Monoclinic V8Mo3 from first principles

The starting structure is a guess, made by putting other elements into another crystal's structure, and relaxing or resizing it with learned potentials.

We optimised the atoms and lattice with plane-wave r2SCAN in our DFT code, keeping the symmetry. We then ran the hybrid HSE06 (our DFT code) on the result. For comparison we relaxed it with PBEsol (our DFT code) and the machine-learned potential PET-MAD-S 1.6.

Computing times, on virtual CPUs of a shared AMD EPYC server
Method | k-points | One run
r2SCAN (our DFT code) | 9×9×6 | 2 min on 2 CPUs
r2SCAN (VASP) | 9×9×6 | not given
PBEsol (our DFT code) | 9×9×6 | 72 s on 2 CPUs
r2SCAN (our DFT code, second run) | 9×9×6 | 96 s on 2 CPUs
rMS-RPBEl (VASP) | 9×9×6 | not given
HSE06 (our DFT code) | 9×9×6 | 1.7 min on 16 CPUs
PET-MAD-S 1.6 | n/a | under 1 s on 1 CPU
One run is the wall time to compute the 11-atom cell from scratch, at fixed geometry with those k-points, plus any analysis of its bands, orbitals and charges, which differs between methods.

HSE06 tends to make a metal's bands too wide and its moments too large, so a GGA is often nearer to measurement. The density of states is a broadened average over interpolated bands, and can be 20% or more from the value at the Fermi level itself.

The crystal is monoclinic (C2/m). Its primitive cell in extended XYZ format, in Å:
11
Lattice="6.1907 -2.159 0.0372 6.1907 2.159 0.0372 -3.2521 0 5.6776" pbc="T T T"
V -0.363 0 2.584
V 9.492 0 3.168
V -0.73 0 5.207
V 9.859 0 0.545
V 1.85 0 4.672
V 7.279 0 1.081
V 4.693 0 1.586
V 4.437 0 4.166
Mo 0 0 0
Mo 2.239 0 2.086
Mo 6.89 0 3.666

Formation energy (eV/atom): r2SCAN gives −0.086, PBEsol gives −0.084, PET-MAD-S 1.6 gives −0.117
Volume per atom (Å³): r2SCAN gives 13.84, PBEsol gives 13.54, PET-MAD-S 1.6 gives 14.04
Bulk modulus (GPa): PBEsol gives 218, PET-MAD-S 1.6 gives 165
Density of states within 0.4 eV of E_F (states/eV per atom): r2SCAN gives 1.16, HSE06 gives 0.93, PBEsol gives 1.19
Shear modulus (GPa): PBEsol gives 49, PET-MAD-S 1.6 gives 52
Debye temperature from elasticity (K): PBEsol gives 355, PET-MAD-S 1.6 gives 368

It has no band gap in r2SCAN, and the states at the Fermi level are mainly V d. It has none in HSE06 either.

At 0 K, PBEsol finds no imaginary vibration at the zone centre.